Relaxed crystal structures

FeAl31Bi16P16 (C2), relaxed in r2SCAN+rVV10:
{"group": "C2", "cell": {"a": 26.087, "b": 11.8, "c": 11.798, "beta": 116.77}, "sites": [["Fe", "2a", 0, 0, 0], ["Al", "2a", 0, 0.5094, 0], ["Al", "2b", 0, 0.0092, 0.5], ["Al", "2b", 0, 0.5087, 0.5], ["Al", "4c", 0.0002, 0.306, 0.7502], ["Al", "4c", 0.0005, 0.8073, 0.249], ["Al", "4c", 0.124, 0.0325, 0.8525], ["Al", "4c", 0.1243, 0.282, 0.1486], ["Al", "4c", 0.1251, 0.2823, 0.6489], ["Al", "4c", 0.1252, 0.5325, 0.3517], ["Al", "4c", 0.1247, 0.533, 0.8514], ["Al", "4c", 0.1253, 0.7829, 0.15], ["Al", "4c", 0.1246, 0.7826, 0.6488], ["Al", "4c", 0.1256, 0.0325, 0.3529], ["Al", "4c", 0.25, 0.0554, 0.7511], ["Al", "4c", 0.2499, 0.2588, 0.0001], ["Al", "4c", 0.25, 0.2589, 0.4998], ["Al", "4c", 0.2499, 0.5561, 0.7501], ["Bi", "4c", 0.0597, 0.155, 0.9393], ["Bi", "4c", 0.0624, 0.6578, 0.4371], ["Bi", "4c", 0.0625, 0.6586, 0.9381], ["Bi", "4c", 0.0626, 0.1577, 0.4375], ["Bi", "4c", 0.1868, 0.4067, 0.0615], ["Bi", "4c", 0.1876, 0.4075, 0.5627], ["Bi", "4c", 0.1876, 0.9075, 0.0627], ["Bi", "4c", 0.1877, 0.9073, 0.5638], ["P", "4c", 0.0623, 0.4079, 0.1876], ["P", "4c", 0.0621, 0.9077, 0.6877], ["P", "4c", 0.0626, 0.4076, 0.6876], ["P", "4c", 0.0635, 0.9091, 0.189], ["P", "4c", 0.1871, 0.157, 0.8134], ["P", "4c", 0.1873, 0.6576, 0.8125], ["P", "4c", 0.1875, 0.1577, 0.3123], ["P", "4c", 0.1879, 0.657, 0.3128]]}

WAl31Bi16P16 (C2), relaxed in r2SCAN+rVV10:
{"group": "C2", "cell": {"a": 26.101, "b": 11.813, "c": 11.813, "beta": 116.84}, "sites": [["W", "2a", 0, 0, 0], ["Al", "2a", 0, 0.4935, 0], ["Al", "2b", 0, 0.4947, 0.5], ["Al", "2b", 0, 0.9942, 0.5], ["Al", "4c", 0.0002, 0.1963, 0.2504], ["Al", "4c", 0.0002, 0.6951, 0.2509], ["Al", "4c", 0.1247, 0.2214, 0.6014], ["Al", "4c", 0.1248, 0.4706, 0.3985], ["Al", "4c", 0.1253, 0.471, 0.8991], ["Al", "4c", 0.1245, 0.7207, 0.0998], ["Al", "4c", 0.1251, 0.7215, 0.6019], ["Al", "4c", 0.1254, 0.9699, 0.8988], ["Al", "4c", 0.1247, 0.9716, 0.3983], ["Al", "4c", 0.1263, 0.2217, 0.1032], ["Al", "4c", 0.2499, 0.4473, 0.7496], ["Al", "4c", 0.2499, 0.7443, 0.9999], ["Al", "4c", 0.2499, 0.7448, 0.4999], ["Al", "4c", 0.2498, 0.9487, 0.7494], ["Bi", "4c", 0.0608, 0.8469, 0.1847], ["Bi", "4c", 0.0623, 0.3465, 0.688], ["Bi", "4c", 0.0622, 0.8456, 0.6877], ["Bi", "4c", 0.0627, 0.3454, 0.1877], ["Bi", "4c", 0.1872, 0.0966, 0.8121], ["Bi", "4c", 0.1869, 0.5971, 0.3122], ["Bi", "4c", 0.1878, 0.0958, 0.3133], ["Bi", "4c", 0.1875, 0.596, 0.8124], ["P", "4c", 0.0624, 0.5952, 0.9374], ["P", "4c", 0.0625, 0.0962, 0.4385], ["P", "4c", 0.0634, 0.0966, 0.9391], ["P", "4c", 0.0629, 0.5957, 0.439], ["P", "4c", 0.1874, 0.3459, 0.5624], ["P", "4c", 0.1874, 0.8467, 0.5621], ["P", "4c", 0.1883, 0.3471, 0.0633], ["P", "4c", 0.1876, 0.8456, 0.0632]]}

PdAl31Bi16P16 (C2), relaxed in r2SCAN+rVV10:
{"group": "C2", "cell": {"a": 26.107, "b": 11.699, "c": 11.833, "beta": 116.43}, "sites": [["Pd", "2a", 0, 0, 0], ["Al", "2a", 0, 0.5405, 0], ["Al", "2b", 0, 0.0398, 0.5], ["Al", "2b", 0, 0.5356, 0.5], ["Al", "4c", 0.0001, 0.3314, 0.753], ["Al", "4c", 0.0019, 0.8421, 0.2492], ["Al", "4c", 0.123, 0.3076, 0.1508], ["Al", "4c", 0.1231, 0.5646, 0.8511], ["Al", "4c", 0.1242, 0.06, 0.853], ["Al", "4c", 0.124, 0.8116, 0.6485], ["Al", "4c", 0.1249, 0.5621, 0.3516], ["Al", "4c", 0.1251, 0.818, 0.1527], ["Al", "4c", 0.1258, 0.3124, 0.652], ["Al", "4c", 0.1292, 0.0657, 0.3643], ["Al", "4c", 0.2478, 0.5835, 0.2446], ["Al", "4c", 0.2494, 0.5866, 0.7496], ["Al", "4c", 0.2491, 0.7894, 0.4978], ["Al", "4c", 0.2497, 0.2877, 0.0004], ["Bi", "4c", 0.0585, 0.1758, 0.9442], ["Bi", "4c", 0.0618, 0.6877, 0.4362], ["Bi", "4c", 0.062, 0.6938, 0.9397], ["Bi", "4c", 0.0632, 0.1899, 0.4408], ["Bi", "4c", 0.1837, 0.4333, 0.0572], ["Bi", "4c", 0.1874, 0.4379, 0.5629], ["Bi", "4c", 0.1885, 0.9377, 0.0635], ["Bi", "4c", 0.1892, 0.9364, 0.5694], ["P", "4c", 0.0622, 0.4362, 0.6897], ["P", "4c", 0.0619, 0.438, 0.1871], ["P", "4c", 0.0617, 0.938, 0.687], ["P", "4c", 0.0674, 0.9479, 0.2013], ["P", "4c", 0.1872, 0.6875, 0.3113], ["P", "4c", 0.1868, 0.6877, 0.8126], ["P", "4c", 0.1877, 0.1853, 0.8149], ["P", "4c", 0.189, 0.189, 0.3155]]}

CuAl31Bi16P16 (C2), relaxed in r2SCAN+rVV10:
{"group": "C2", "cell": {"a": 25.86, "b": 11.856, "c": 11.745, "beta": 116.19}, "sites": [["Cu", "2a", 0, 0, 0], ["Al", "2a", 0, 0.5256, 0], ["Al", "2b", 0, 0.0252, 0.5], ["Al", "2b", 0, 0.5212, 0.5], ["Al", "4c", 0.0011, 0.3216, 0.2485], ["Al", "4c", 0.0029, 0.8215, 0.2494], ["Al", "4c", 0.1203, 0.0425, 0.857], ["Al", "4c", 0.1244, 0.2952, 0.6489], ["Al", "4c", 0.1238, 0.5472, 0.851], ["Al", "4c", 0.1243, 0.7976, 0.6508], ["Al", "4c", 0.1253, 0.0439, 0.3514], ["Al", "4c", 0.1252, 0.2992, 0.1559], ["Al", "4c", 0.1249, 0.796, 0.1521], ["Al", "4c", 0.1266, 0.5498, 0.3551], ["Al", "4c", 0.2482, 0.0679, 0.7525], ["Al", "4c", 0.2495, 0.2722, 0.0001], ["Al", "4c", 0.2497, 0.5715, 0.7498], ["Al", "4c", 0.2498, 0.7735, 0.499], ["Bi", "4c", 0.0548, 0.1759, 0.9511], ["Bi", "4c", 0.0622, 0.6751, 0.9375], ["Bi", "4c", 0.0628, 0.1728, 0.4361], ["Bi", "4c", 0.0626, 0.6731, 0.4398], ["Bi", "4c", 0.1863, 0.4207, 0.0599], ["Bi", "4c", 0.1872, 0.9216, 0.5639], ["Bi", "4c", 0.1876, 0.4222, 0.5642], ["Bi", "4c", 0.1878, 0.9216, 0.0653], ["P", "4c", 0.0604, 0.9225, 0.6879], ["P", "4c", 0.0623, 0.4212, 0.6884], ["P", "4c", 0.0635, 0.4285, 0.1905], ["P", "4c", 0.0637, 0.9252, 0.1861], ["P", "4c", 0.1839, 0.1702, 0.8167], ["P", "4c", 0.187, 0.6726, 0.8135], ["P", "4c", 0.1879, 0.1724, 0.3149], ["P", "4c", 0.1895, 0.6712, 0.312]]}

NiAl31Bi16P16 (C2), relaxed in r2SCAN+rVV10:
{"group": "C2", "cell": {"a": 25.963, "b": 11.778, "c": 11.778, "beta": 116.34}, "sites": [["Ni", "2a", 0, 0, 0], ["Al", "2a", 0, 0.5254, 0], ["Al", "2b", 0, 0.025, 0.5], ["Al", "2b", 0, 0.5216, 0.5], ["Al", "4c", 0.0003, 0.3185, 0.247], ["Al", "4c", 0.0022, 0.8244, 0.2484], ["Al", "4c", 0.122, 0.0437, 0.8552], ["Al", "4c", 0.1239, 0.2956, 0.1521], ["Al", "4c", 0.1237, 0.5481, 0.8512], ["Al", "4c", 0.1243, 0.7975, 0.6495], ["Al", "4c", 0.1245, 0.8001, 0.1512], ["Al", "4c", 0.125, 0.2964, 0.6502], ["Al", "4c", 0.1257, 0.5485, 0.3528], ["Al", "4c", 0.1265, 0.0467, 0.3557], ["Al", "4c", 0.25, 0.0689, 0.7536], ["Al", "4c", 0.2496, 0.2726, 0.0005], ["Al", "4c", 0.2495, 0.5717, 0.7495], ["Al", "4c", 0.2496, 0.774, 0.4986], ["Bi", "4c", 0.0557, 0.1665, 0.9481], ["Bi", "4c", 0.0623, 0.6734, 0.4376], ["Bi", "4c", 0.0621, 0.6763, 0.9383], ["Bi", "4c", 0.063, 0.1736, 0.4382], ["Bi", "4c", 0.1853, 0.4199, 0.0594], ["Bi", "4c", 0.1874, 0.4227, 0.5633], ["Bi", "4c", 0.1883, 0.9221, 0.0645], ["Bi", "4c", 0.1881, 0.9221, 0.5657], ["P", "4c", 0.0611, 0.9226, 0.6874], ["P", "4c", 0.0621, 0.4211, 0.6891], ["P", "4c", 0.0627, 0.4255, 0.1886], ["P", "4c", 0.0637, 0.9314, 0.1879], ["P", "4c", 0.1855, 0.1704, 0.816], ["P", "4c", 0.1869, 0.6727, 0.8128], ["P", "4c", 0.1883, 0.1731, 0.3149], ["P", "4c", 0.1881, 0.6727, 0.3112]]}

MoAl31Bi16P16 (C2), relaxed in r2SCAN+rVV10:
{"group": "C2", "cell": {"a": 26.105, "b": 11.746, "c": 11.835, "beta": 116.4}, "sites": [["Mo", "2a", 0, 0, 0], ["Al", "2a", 0, 0.5309, 0], ["Al", "2b", 0, 0.0297, 0.5], ["Al", "2b", 0, 0.5256, 0.5], ["Al", "4c", 0.0004, 0.3242, 0.2491], ["Al", "4c", 0.0019, 0.8277, 0.2535], ["Al", "4c", 0.1235, 0.2997, 0.1483], ["Al", "4c", 0.1236, 0.0505, 0.8532], ["Al", "4c", 0.1237, 0.5548, 0.851], ["Al", "4c", 0.1254, 0.3023, 0.6517], ["Al", "4c", 0.1254, 0.5513, 0.3519], ["Al", "4c", 0.1245, 0.8018, 0.6486], ["Al", "4c", 0.1268, 0.8038, 0.1551], ["Al", "4c", 0.1293, 0.0548, 0.3647], ["Al", "4c", 0.249, 0.574, 0.2444], ["Al", "4c", 0.2495, 0.2787, 0.0003], ["Al", "4c", 0.25, 0.279, 0.5], ["Al", "4c", 0.2497, 0.5762, 0.7499], ["Bi", "4c", 0.0584, 0.1718, 0.9402], ["Bi", "4c", 0.0623, 0.6835, 0.9399], ["Bi", "4c", 0.0631, 0.1796, 0.4401], ["Bi", "4c", 0.0626, 0.6757, 0.4383], ["Bi", "4c", 0.1847, 0.4262, 0.0583], ["Bi", "4c", 0.1875, 0.4273, 0.5635], ["Bi", "4c", 0.1881, 0.9273, 0.0635], ["Bi", "4c", 0.1897, 0.9265, 0.5701], ["P", "4c", 0.0623, 0.4273, 0.6893], ["P", "4c", 0.0622, 0.4286, 0.1869], ["P", "4c", 0.0619, 0.9277, 0.6865], ["P", "4c", 0.069, 0.9298, 0.2067], ["P", "4c", 0.187, 0.1759, 0.8152], ["P", "4c", 0.1872, 0.6782, 0.8128], ["P", "4c", 0.188, 0.1786, 0.3132], ["P", "4c", 0.1887, 0.6757, 0.3137]]}

MnAl31Bi16P16 (C2), relaxed in r2SCAN+rVV10:
{"group": "C2", "cell": {"a": 26.005, "b": 11.834, "c": 11.8, "beta": 116.49}, "sites": [["Mn", "2a", 0, 0, 0], ["Al", "2a", 0, 0.5165, 0], ["Al", "2b", 0, 0.0161, 0.5], ["Al", "2b", 0, 0.5137, 0.5], ["Al", "4c", 0.0005, 0.3138, 0.2506], ["Al", "4c", 0.0017, 0.8115, 0.2519], ["Al", "4c", 0.1224, 0.0372, 0.8541], ["Al", "4c", 0.1243, 0.5394, 0.8511], ["Al", "4c", 0.1249, 0.2879, 0.6492], ["Al", "4c", 0.1251, 0.29, 0.1521], ["Al", "4c", 0.1246, 0.7889, 0.6498], ["Al", "4c", 0.1264, 0.0375, 0.3554], ["Al", "4c", 0.1259, 0.5395, 0.3534], ["Al", "4c", 0.1257, 0.7872, 0.1521], ["Al", "4c", 0.2493, 0.0608, 0.7524], ["Al", "4c", 0.2498, 0.2648, 0], ["Al", "4c", 0.25, 0.2651, 0.5001], ["Al", "4c", 0.2499, 0.5626, 0.7502], ["Bi", "4c", 0.0589, 0.1681, 0.9423], ["Bi", "4c", 0.0623, 0.666, 0.9379], ["Bi", "4c", 0.0627, 0.1645, 0.4373], ["Bi", "4c", 0.0628, 0.6631, 0.4396], ["Bi", "4c", 0.1867, 0.4133, 0.0605], ["Bi", "4c", 0.1874, 0.9136, 0.0636], ["Bi", "4c", 0.1877, 0.4137, 0.5636], ["Bi", "4c", 0.1881, 0.9131, 0.5656], ["P", "4c", 0.0615, 0.9141, 0.6875], ["P", "4c", 0.0625, 0.414, 0.6875], ["P", "4c", 0.0629, 0.4169, 0.1888], ["P", "4c", 0.0657, 0.9123, 0.1955], ["P", "4c", 0.1859, 0.1629, 0.8149], ["P", "4c", 0.1873, 0.6641, 0.8131], ["P", "4c", 0.1877, 0.164, 0.3134], ["P", "4c", 0.189, 0.6623, 0.3132]]}

CoAl31Bi16P16 (C2), relaxed in r2SCAN+rVV10:
{"group": "C2", "cell": {"a": 25.988, "b": 11.819, "c": 11.777, "beta": 116.62}, "sites": [["Co", "2a", 0, 0, 0], ["Al", "2a", 0, 0.5081, 0], ["Al", "2b", 0, 0.0078, 0.5], ["Al", "2b", 0, 0.5066, 0.5], ["Al", "4c", 0.0003, 0.3046, 0.2497], ["Al", "4c", 0.0012, 0.8057, 0.2484], ["Al", "4c", 0.1226, 0.0283, 0.8538], ["Al", "4c", 0.1244, 0.5307, 0.8513], ["Al", "4c", 0.1245, 0.0285, 0.3497], ["Al", "4c", 0.1249, 0.2796, 0.6487], ["Al", "4c", 0.1246, 0.2809, 0.1515], ["Al", "4c", 0.1245, 0.7812, 0.1501], ["Al", "4c", 0.1246, 0.7808, 0.6492], ["Al", "4c", 0.1257, 0.5317, 0.3528], ["Al", "4c", 0.2493, 0.0528, 0.7511], ["Al", "4c", 0.2499, 0.2562, 0.0003], ["Al", "4c", 0.25, 0.2568, 0.5002], ["Al", "4c", 0.2499, 0.5545, 0.7501], ["Bi", "4c", 0.058, 0.1554, 0.9431], ["Bi", "4c", 0.0624, 0.6565, 0.4375], ["Bi", "4c", 0.0624, 0.657, 0.9377], ["Bi", "4c", 0.0628, 0.1556, 0.4369], ["Bi", "4c", 0.1867, 0.4042, 0.0612], ["Bi", "4c", 0.1873, 0.9054, 0.5627], ["Bi", "4c", 0.1876, 0.4057, 0.5631], ["Bi", "4c", 0.1877, 0.9052, 0.0636], ["P", "4c", 0.0615, 0.9055, 0.6875], ["P", "4c", 0.0617, 0.9092, 0.1828], ["P", "4c", 0.0625, 0.4052, 0.6876], ["P", "4c", 0.0627, 0.4081, 0.1887], ["P", "4c", 0.1859, 0.1544, 0.8146], ["P", "4c", 0.1875, 0.1554, 0.3132], ["P", "4c", 0.1872, 0.6557, 0.8126], ["P", "4c", 0.1883, 0.6555, 0.312]]}
